Relaxed surfaces of Na2ZnSi5 (I-42d)

Miller indices refer to the conventional cell with roughly a = 5.6 Å, c = 19.3 Å. A slab's termination, or an adsorbate's site, needn't be the most stable one. Unless it was free, the lattice is the bulk crystal's, which may come from another functional.

A (101) slab (16 Na, 40 Si and 8 Zn atoms), relaxed in r2SCAN+rVV10 with the first 22 atoms held:
64
Lattice="5.5671 0 0 0 20.158 0 0 0 25.5211" pbc="T T F"
Si 1.982 6.8 10.836
Si 4.766 16.879 10.836
Si 0.938 1.665 11.17
Si 3.722 11.744 11.17
Na 4.175 0.247 11.976
Na 1.392 10.326 11.976
Zn 0 7.773 12.092
Zn 2.784 17.852 12.092
Si 3.585 6.282 12.64
Si 0.801 16.361 12.64
Na 0.817 5.061 12.761
Na 3.6 15.14 12.761
Si 3.585 3.84 12.881
Si 0.801 13.919 12.881
Zn 0 2.349 13.429
Zn 2.784 12.428 13.429
Na 4.175 9.875 13.546
Na 1.392 19.954 13.546
Si 0.938 8.457 14.351
Si 3.722 18.536 14.351
Si 1.982 3.321 14.685
Si 4.766 13.4 14.685
Na 3.311 17.419 7.123
Si 0.451 16.194 7.716
Na 0.287 7.326 8.004
Na 1.529 1.536 8.051
Na 4.504 12.074 8.065
Zn 2.308 14.377 8.432
Si 3.189 6.271 8.715
Si 0.93 10.05 8.87
Si 3.755 20.008 8.855
Zn 4.864 4.413 9.019
Si 4.651 15.009 9.347
Si 0.062 18.441 9.284
Si 2.755 8.557 9.432
Si 4.602 2.013 9.57
Si 1.577 4.821 9.583
Si 1.842 12.161 9.583
Na 2.007 16.429 10.062
Si 4.668 9.568 10.45
Si 1.855 19.599 10.442
Si 5.565 13.236 10.742
Si 2.782 3.095 10.759
Si 2.782 6.965 14.779
Si 5.566 17.106 14.762
Si 4.639 0.602 15.079
Si 1.884 10.633 15.071
Na 4.791 3.771 15.459
Si 4.625 8.04 15.938
Si 4.36 15.38 15.938
Si 1.818 18.188 15.952
Si 5.538 11.644 16.089
Si 2.845 1.76 16.237
Si 1.867 5.192 16.174
Zn 2.08 15.788 16.502
Si 0.971 0.193 16.666
Si 3.714 10.151 16.651
Si 0.406 13.93 16.806
Zn 5.092 5.824 17.089
Na 1.72 8.127 17.456
Na 3.07 12.875 17.517
Na 4.312 18.665 17.47
Si 3.235 4.007 17.806
Na 0.528 2.782 18.399

A (103) slab (40 Na, 100 Si and 20 Zn atoms), relaxed in r2SCAN+rVV10 with the first 62 atoms held:
160
Lattice="5.5671 0 0 0 25.5789 0 0 0 35.903" pbc="T T F"
Si 1.845 5.106 13.873
Si 4.629 17.895 13.873
Si 0.801 11.274 14.136
Si 3.585 24.063 14.136
Zn 0 0.067 14.262
Zn 2.784 12.857 14.262
Si 4.766 7.729 14.755
Si 1.982 20.518 14.755
Si 3.722 4.06 15.086
Si 0.938 16.849 15.086
Na 1.392 2.435 15.225
Na 4.175 15.224 15.225
Si 0 5.553 15.316
Si 2.784 18.343 15.316
Na 1.967 8.296 15.843
Na 4.75 21.086 15.843
Si 0 11.039 16.37
Si 2.784 23.829 16.37
Na 4.175 1.368 16.462
Na 1.392 14.158 16.462
Si 3.722 12.533 16.6
Si 0.938 25.322 16.6
Si 4.766 8.864 16.931
Si 1.982 21.654 16.931
Zn 2.784 3.736 17.424
Zn 0 16.525 17.424
Si 0.801 5.319 17.55
Si 3.585 18.109 17.55
Si 1.845 11.487 17.814
Si 4.629 24.276 17.814
Na 3.6 6.479 17.952
Na 0.817 19.268 17.952
Si 1.845 1.471 18.089
Si 4.629 14.26 18.089
Si 0.801 7.639 18.353
Si 3.585 20.428 18.353
Zn 2.784 9.222 18.479
Zn 0 22.011 18.479
Si 4.766 4.094 18.972
Si 1.982 16.883 18.972
Si 3.722 0.425 19.303
Si 0.938 13.214 19.303
Na 4.175 11.59 19.441
Na 1.392 24.379 19.441
Si 0 1.918 19.533
Si 2.784 14.708 19.533
Na 1.967 4.661 20.06
Na 4.75 17.451 20.06
Si 0 7.404 20.587
Si 2.784 20.194 20.587
Na 1.392 10.523 20.678
Na 4.175 23.312 20.678
Si 3.722 8.898 20.817
Si 0.938 21.688 20.817
Si 4.766 5.229 21.148
Si 1.982 18.019 21.148
Zn 2.784 0.101 21.641
Zn 0 12.89 21.641
Si 0.801 1.684 21.767
Si 3.585 14.474 21.767
Si 1.845 7.852 22.03
Si 4.629 20.641 22.03
Na 2.032 16.63 7.185
Na 2.255 22.484 7.982
Na 4.781 9.411 8.096
Si 3.655 19.87 8.083
Si 2.658 5.476 8.249
Si 0.963 7.045 8.167
Na 0.656 0.901 8.408
Si 5.314 18.285 8.421
Na 3.519 13.519 8.486
Si 4.745 16.109 8.584
Si 1.999 3.472 8.969
Si 3.433 25.271 9.045
Si 0.71 12.493 9.062
Si 4.669 5.969 9.264
Si 1.859 18.776 9.298
Zn 2.507 10.948 9.547
Zn 5.276 23.746 9.504
Si 4.693 21.41 9.625
Si 1.952 8.617 9.657
Si 0.757 14.807 9.814
Si 3.545 1.963 9.876
Zn 5.424 3.583 9.929
Zn 2.754 16.402 10.02
Si 4.805 11.401 10.612
Si 1.967 24.193 10.618
Si 3.798 7.622 10.849
Si 0.956 20.423 10.856
Na 1.161 6.159 11.133
Si 0.055 9.166 11.092
Si 2.804 21.961 11.081
Na 3.797 19.086 11.277
Na 4.864 0.004 11.611
Na 2.11 12.863 11.606
Na 0.941 17.484 11.824
Na 3.811 4.733 11.891
Si 2.693 1.886 12.142
Si 5.473 14.698 12.11
Si 0.851 3.405 12.395
Si 3.632 16.203 12.396
Si 4.788 12.527 12.783
Si 1.993 25.304 12.798
Zn 2.833 7.302 13.201
Zn 0.051 20.09 13.215
Si 0.799 8.939 13.337
Na 3.532 10.067 13.306
Si 3.58 21.733 13.332
Na 0.749 22.853 13.345
Si 4.569 2.337 13.607
Si 1.783 15.136 13.593
Si 4.567 10.611 22.31
Si 1.785 23.411 22.296
Na 3.533 2.894 22.558
Si 0.796 4.015 22.572
Na 0.748 15.68 22.597
Si 3.583 16.808 22.566
Zn 2.835 5.658 22.688
Zn 0.05 18.445 22.702
Si 4.776 0.443 23.105
Si 2.004 13.221 23.121
Si 0.848 9.544 23.507
Si 3.634 22.342 23.508
Si 2.689 11.05 23.793
Si 5.476 23.862 23.761
Na 1.027 21.014 24.012
Na 3.724 8.263 24.079
Na 2.081 0.164 24.292
Na 4.894 12.885 24.297
Na 1.013 6.661 24.626
Si 0.02 3.786 24.822
Si 2.838 16.582 24.811
Na 3.945 19.588 24.77
Si 3.739 5.324 25.047
Si 1.015 18.125 25.054
Si 4.751 1.555 25.285
Si 2.021 14.346 25.291
Zn 5.537 9.345 25.884
Zn 2.641 22.164 25.974
Si 0.762 23.784 26.027
Si 3.541 10.94 26.089
Si 4.735 17.13 26.246
Si 1.909 4.337 26.278
Zn 2.492 2.002 26.399
Zn 5.291 14.799 26.356
Si 4.642 6.971 26.605
Si 1.886 19.778 26.639
Si 3.493 13.254 26.841
Si 0.65 0.476 26.858
Si 4.782 22.275 26.934
Si 1.961 9.638 27.319
Na 0.735 12.228 27.417
Si 2.531 7.463 27.482
Na 3.44 24.846 27.495
Si 3.746 18.703 27.736
Si 5.441 20.272 27.654
Si 0.872 5.877 27.82
Na 1.997 16.336 27.807
Na 5.039 3.263 27.921
Na 4.815 9.117 28.718

A (105) slab (48 Na, 120 Si and 24 Zn atoms), relaxed in r2SCAN+rVV10 with the first 62 atoms held:
192
Lattice="5.5671 0 0 0 33.914 0 0 0 33.9018" pbc="T T F"
Si 4.629 13.76 14.249
Zn 0 16.119 14.168
Si 1.845 30.717 14.249
Zn 2.784 33.076 14.168
Si 0.801 0.665 14.684
Si 3.585 17.622 14.684
Na 4.175 10.837 14.894
Na 1.392 27.794 14.894
Si 4.766 4.252 14.965
Si 0 6.499 14.963
Si 1.982 21.209 14.965
Si 2.784 23.456 14.963
Si 0.938 12.445 15.164
Si 3.722 29.402 15.164
Na 3.6 1.688 15.361
Na 0.817 18.645 15.361
Si 3.722 7.888 15.557
Si 0.938 24.845 15.557
Na 1.392 9.496 15.827
Si 2.784 13.835 15.758
Si 1.982 16.081 15.756
Na 4.175 26.453 15.827
Si 0 30.792 15.758
Si 4.766 33.038 15.756
Si 0.801 2.712 16.038
Si 3.585 19.669 16.038
Si 1.845 6.573 16.473
Si 4.629 23.53 16.473
Zn 2.784 4.214 16.553
Zn 0 21.171 16.553
Na 4.75 16.36 16.951
Na 1.967 33.317 16.951
Zn 0 11.55 17.348
Zn 2.784 28.507 17.348
Si 4.629 9.191 17.429
Si 1.845 26.148 17.429
Si 3.585 13.052 17.864
Si 0.801 30.009 17.864
Si 0 1.929 18.143
Na 4.175 6.268 18.074
Si 1.982 16.64 18.146
Si 2.784 18.886 18.143
Na 1.392 23.225 18.074
Si 4.766 33.597 18.146
Si 0.938 7.876 18.344
Si 3.722 24.833 18.344
Na 0.817 14.076 18.541
Na 3.6 31.033 18.541
Si 3.722 3.319 18.738
Si 0.938 20.276 18.738
Si 2.784 9.265 18.939
Si 1.982 11.512 18.936
Si 0 26.222 18.939
Si 4.766 28.469 18.936
Na 1.392 4.927 19.008
Na 4.175 21.884 19.008
Si 3.585 15.099 19.218
Si 0.801 32.056 19.218
Si 1.845 2.004 19.653
Zn 0 16.602 19.734
Si 4.629 18.961 19.653
Zn 2.784 33.559 19.734
Na 3.754 10.367 7.412
Na 1.884 13.81 7.455
Na 0.807 28.032 7.68
Na 0.941 3.112 8.268
Si 4.988 22.927 8.326
Si 3.648 26.744 8.315
Si 0.903 9.684 8.357
Zn 5.489 25.217 8.421
Na 3.739 20.111 8.527
Na 3.779 1.295 8.59
Si 3.754 4.258 8.604
Si 4.637 13.167 8.585
Na 0.96 18.319 8.804
Si 0.976 21.377 8.887
Si 5.238 15.326 9.022
Si 1.966 30.349 9.033
Si 2.602 32.472 8.958
Zn 2.502 8.017 9.078
Si 0.921 0.188 9.195
Si 3.638 17.037 9.155
Si 2.083 5.665 9.33
Si 2.806 22.886 9.291
Si 5.329 5.869 9.358
Si 4.965 8.249 9.534
Si 2.209 25.241 9.461
Si 0.719 11.764 9.587
Si 3.551 28.74 9.642
Si 1.78 15.679 10.044
Si 4.653 32.707 10.04
Zn 5.443 30.253 10.104
Zn 2.722 13.285 10.191
Na 2.807 10.273 10.697
Na 5.28 26.815 10.795
Zn 2.908 3.585 10.886
Si 1.876 1.376 11.072
Si 4.571 18.256 11.052
Zn 5.433 20.546 11.073
Na 0.608 23.32 11.368
Si 0.744 5.32 11.488
Si 3.448 22.098 11.472
Si 5.531 11.085 11.789
Si 2.091 25.713 11.85
Si 2.712 28.006 11.796
Si 3.734 0.061 11.943
Na 3.551 6.33 11.9
Si 4.884 8.806 11.889
Si 0.884 16.972 11.931
Na 1.158 32.465 11.87
Na 3.766 15.58 12.049
Na 1 13.892 12.281
Na 3.834 30.879 12.287
Si 3.67 12.502 12.417
Si 0.856 29.417 12.411
Si 0.002 1.459 12.57
Si 4.785 3.709 12.575
Si 2.716 18.399 12.57
Si 1.87 20.647 12.599
Si 3.622 24.15 12.809
Si 0.876 7.295 12.882
Zn 2.822 8.759 13.35
Si 1.814 11.147 13.325
Si 4.571 28.068 13.337
Zn 0.044 25.61 13.355
Na 1.986 4.015 13.733
Na 4.769 21.348 13.859
Na 1.986 28.33 20.043
Na 4.769 11.749 20.168
Zn 2.827 24.068 20.547
Si 4.597 4.617 20.577
Zn 0.039 7.005 20.552
Si 1.787 21.61 20.565
Si 3.659 8.469 21.02
Si 0.839 25.528 21.093
Si 2.002 12.055 21.327
Si 2.785 14.305 21.332
Si 4.653 29.031 21.303
Si 5.5 31.279 21.332
Si 0.886 3.262 21.484
Si 3.64 20.26 21.491
Na 3.784 1.872 21.62
Na 1.051 18.799 21.615
Na 0.983 0.184 21.853
Si 2.101 6.958 22.012
Na 0.767 9.434 22.002
Si 0.951 15.703 21.959
Na 3.942 17.213 22.032
Si 3.668 32.706 21.97
Si 2.747 4.679 22.113
Si 5.495 21.672 22.106
Si 4.875 23.964 22.052
Si 3.528 10.444 22.413
Si 0.665 27.58 22.43
Na 3.392 26.358 22.534
Si 4.66 14.388 22.829
Zn 2.65 29.132 22.829
Si 1.788 31.422 22.85
Zn 0.125 12.179 23.016
Na 2.497 22.863 23.107
Na 0.023 5.491 23.205
Zn 5.505 2.479 23.711
Zn 2.659 19.425 23.798
Si 4.563 0.085 23.858
Si 1.869 16.971 23.862
Si 3.502 4 24.315
Si 0.767 20.938 24.259
Si 2.182 7.515 24.368
Si 4.993 24.437 24.441
Si 2.545 9.895 24.544
Si 4.867 10.099 24.572
Si 0.023 26.792 24.611
Si 3.705 15.576 24.707
Si 0.854 32.641 24.747
Zn 5.286 7.747 24.823
Si 2.454 0.438 24.88
Si 5.386 17.206 24.944
Si 4.75 19.329 24.869
Si 3.759 28.301 25.015
Na 3.743 31.359 25.098
Si 1.853 2.597 25.317
Si 0.971 11.506 25.297
Na 0.995 14.469 25.312
Na 0.955 29.566 25.374
Si 3.686 6.08 25.544
Zn 2.706 24.461 25.481
Na 3.724 12.652 25.634
Si 0.865 22.934 25.587
Si 2.204 26.751 25.575
Na 3.59 21.646 26.222
Na 4.668 1.954 26.447
Na 0.97 5.397 26.489

A (110) slab (20 Na, 50 Si and 10 Zn atoms), relaxed in r2SCAN+rVV10 with the first 32 atoms held:
80
Lattice="7.873 0 0 -3.9365 9.687 0 0 0 34.0107" pbc="T T F"
Si 0.097 3.562 13.315
Na -0.407 7.265 13.646
Si 0.738 1.281 13.956
Zn -1.968 4.844 14.053
Si 1.968 4.844 14.053
Si 3.198 1.281 14.15
Na 4.343 7.265 14.46
Si 3.839 3.562 14.791
Si 1.871 8.406 15.283
Na 6.311 2.422 15.615
Si 1.23 6.125 15.924
Zn 0 0 16.021
Si 3.937 0 16.021
Si -1.23 6.125 16.118
Na 1.562 2.422 16.428
Si -1.871 8.406 16.759
Si 4.034 3.562 17.251
Na 3.53 7.265 17.583
Si 4.675 1.281 17.892
Si -1.968 4.844 17.989
Zn 1.968 4.844 17.989
Si 7.135 1.281 18.087
Na 0.407 7.265 18.396
Si -0.097 3.562 18.728
Si -2.065 8.406 19.22
Na 2.375 2.422 19.551
Si 5.167 6.125 19.861
Si 0 0 19.958
Zn 3.937 0 19.958
Si 2.706 6.125 20.055
Na 5.498 2.422 20.364
Si 2.065 8.406 20.696
Na 5.661 2.139 7.408
Na 3.893 6.024 7.769
Si 1.675 8.129 7.837
Si 1.025 5.875 8.022
Na 1.683 2.366 8.207
Si -0.054 9.572 8.278
Si -1.172 6.188 8.534
Zn 3.703 9.164 8.633
Si -1.942 8.356 8.985
Si 4.073 3.486 9.56
Si 4.678 1.236 10.069
Zn 1.997 4.763 10.136
Si 7.099 1.336 10.184
Si 5.876 4.805 10.237
Na 0.645 7.46 10.474
Si -0.089 3.563 10.861
Si -2.076 8.39 11.417
Na 2.217 2.116 11.532
Si 5.138 6.141 12.028
Si 2.718 6.14 12.146
Si 3.908 9.684 12.071
Zn 0.027 9.659 12.156
Na 5.375 2.581 12.422
Si 2.082 8.395 12.846
Si 0.114 3.551 21.165
Na -0.53 7.424 21.589
Si 0.75 1.297 21.865
Zn -1.941 4.816 21.855
Si 1.939 4.841 21.94
Si 3.17 1.298 21.982
Na 4.185 6.959 22.478
Si 3.829 3.546 22.594
Si 1.879 8.407 23.15
Na 6.55 2.617 23.536
Si 1.194 6.18 23.826
Si -0.029 9.649 23.774
Si -1.227 6.08 23.942
Zn 3.965 9.606 23.875
Si -1.832 8.329 24.45
Si 3.963 3.513 25.026
Zn 1.735 4.32 25.378
Si 4.733 1.345 25.477
Si 5.851 4.729 25.733
Na 3.651 7.21 25.803
Si 6.93 1.032 25.988
Na 1.925 1.181 26.241
Si -0.294 3.286 26.174
Na -0.244 6.983 26.603

A (101) slab (24 Na, 60 Si and 12 Zn atoms), relaxed in r2SCAN+rVV10 with the first 46 atoms held:
96
Lattice="5.5671 0 0 0 20.158 0 0 0 30.8717" pbc="T T F"
Na 4.175 0.247 11.976
Na 1.392 10.326 11.976
Zn 0 7.773 12.092
Zn 2.784 17.852 12.092
Si 3.585 6.282 12.64
Si 0.801 16.361 12.64
Na 0.817 5.061 12.761
Na 3.6 15.14 12.761
Si 3.585 3.84 12.881
Si 0.801 13.919 12.881
Zn 0 2.349 13.429
Zn 2.784 12.428 13.429
Na 4.175 9.875 13.546
Na 1.392 19.954 13.546
Si 0.938 8.457 14.351
Si 3.722 18.536 14.351
Si 1.982 3.321 14.685
Si 4.766 13.4 14.685
Si 2.784 7.004 14.767
Si 0 17.083 14.767
Si 4.629 0.57 14.981
Si 1.845 10.649 14.981
Na 4.75 4.292 15.436
Na 1.967 14.371 15.436
Si 4.629 8.014 15.891
Si 1.845 18.093 15.891
Si 2.784 1.58 16.105
Si 0 11.659 16.105
Si 1.982 5.263 16.186
Si 4.766 15.342 16.186
Si 0.938 0.127 16.521
Si 3.722 10.206 16.521
Na 1.392 8.788 17.326
Na 4.175 18.867 17.326
Zn 0 6.235 17.442
Zn 2.784 16.314 17.442
Si 3.585 4.745 17.99
Si 0.801 14.824 17.99
Na 0.817 3.523 18.111
Na 3.6 13.602 18.111
Si 3.585 2.302 18.232
Si 0.801 12.381 18.232
Zn 0 0.811 18.78
Zn 2.784 10.89 18.78
Na 4.175 8.337 18.896
Na 1.392 18.416 18.896
Na 3.286 17.37 7.109
Si 0.415 16.229 7.738
Na 1.213 1.004 7.88
Na 4.555 12.145 8.018
Na 0.24 7.318 8.092
Zn 2.307 14.409 8.431
Si 3.132 6.264 8.794
Si 0.942 10.049 8.847
Si 3.742 20.002 8.816
Zn 4.821 4.439 9.095
Si 0.03 18.395 9.295
Si 2.756 8.564 9.449
Si 4.632 15.079 9.415
Si 1.857 12.175 9.526
Si 4.567 2.025 9.552
Si 1.515 4.877 9.726
Na 1.977 16.417 10.083
Si 4.688 9.568 10.424
Si 1.859 19.55 10.415
Si 0.022 13.255 10.716
Si 2.729 3.071 10.775
Si 2.062 6.877 10.979
Si 4.727 16.944 10.962
Si 0.913 1.575 11.066
Si 3.75 11.748 11.066
Si 0.967 6.915 19.806
Si 3.696 17.089 19.806
Si 1.943 1.72 19.91
Si 4.846 11.786 19.893
Si 5.513 15.592 20.097
Si 2.805 5.408 20.155
Si 1.905 9.095 20.448
Si 4.643 19.271 20.457
Na 4.761 2.246 20.788
Si 4.298 13.786 21.146
Si 4.641 6.488 21.346
Si 1.783 16.638 21.32
Si 5.54 10.099 21.422
Si 1.848 3.584 21.457
Si 2.813 0.268 21.577
Zn 2.038 14.224 21.777
Si 3.726 8.614 22.025
Si 0.348 12.399 22.078
Si 0.958 18.819 22.055
Zn 5.091 4.254 22.441
Na 3.023 11.346 22.78
Na 1.772 6.518 22.854
Na 3.997 17.659 22.992
Si 3.199 2.434 23.134
Na 0.503 1.293 23.763

A (001) slab (12 Na, 30 Si and 6 Zn atoms), relaxed in r2SCAN+rVV10 with the first 18 atoms held:
48
Lattice="5.5671 0 0 0 5.5671 0 0 0 43.881" pbc="T T F"
Na 4.75 1.392 17.097
Na 0.817 4.175 17.097
Si 1.982 1.845 18.237
Si 3.585 3.722 18.237
Si 2.784 0 19.519
Zn 0 2.784 19.519
Si 4.629 0.801 20.8
Si 0.938 4.766 20.8
Na 1.392 1.967 21.941
Na 4.175 3.6 21.941
Si 3.722 0.801 23.081
Si 1.845 4.766 23.081
Si 0 0 24.362
Zn 2.784 2.784 24.362
Si 0.801 1.845 25.644
Si 4.766 3.722 25.644
Na 3.6 1.392 26.784
Na 1.967 4.175 26.784
Na 3.509 1.954 7.782
Si 0.898 0.84 8.625
Si 4.865 4.851 8.994
Si 0.003 2.733 9.783
Zn 2.791 5.444 9.894
Si 1.843 3.479 11.108
Si 3.694 1.949 11.156
Na 0.916 0.686 11.78
Na 3.764 4.81 12.679
Si 4.603 2.009 13.421
Si 0.897 3.583 13.35
Zn 0.05 0.036 14.652
Si 2.734 2.786 14.679
Si 1.988 0.935 15.968
Si 3.591 4.626 15.953
Si 0.796 0.935 27.913
Si 4.76 4.626 27.928
Zn 2.733 0.036 29.229
Si 0.05 2.786 29.202
Si 3.747 2.009 30.46
Si 1.886 3.583 30.531
Na 4.587 4.81 31.202
Na 1.867 0.686 32.101
Si 4.656 1.949 32.725
Si 0.94 3.479 32.773
Zn 5.56 5.444 33.987
Si 2.781 2.733 34.098
Si 3.486 4.851 34.887
Si 1.886 0.84 35.256
Na 4.842 1.954 36.099
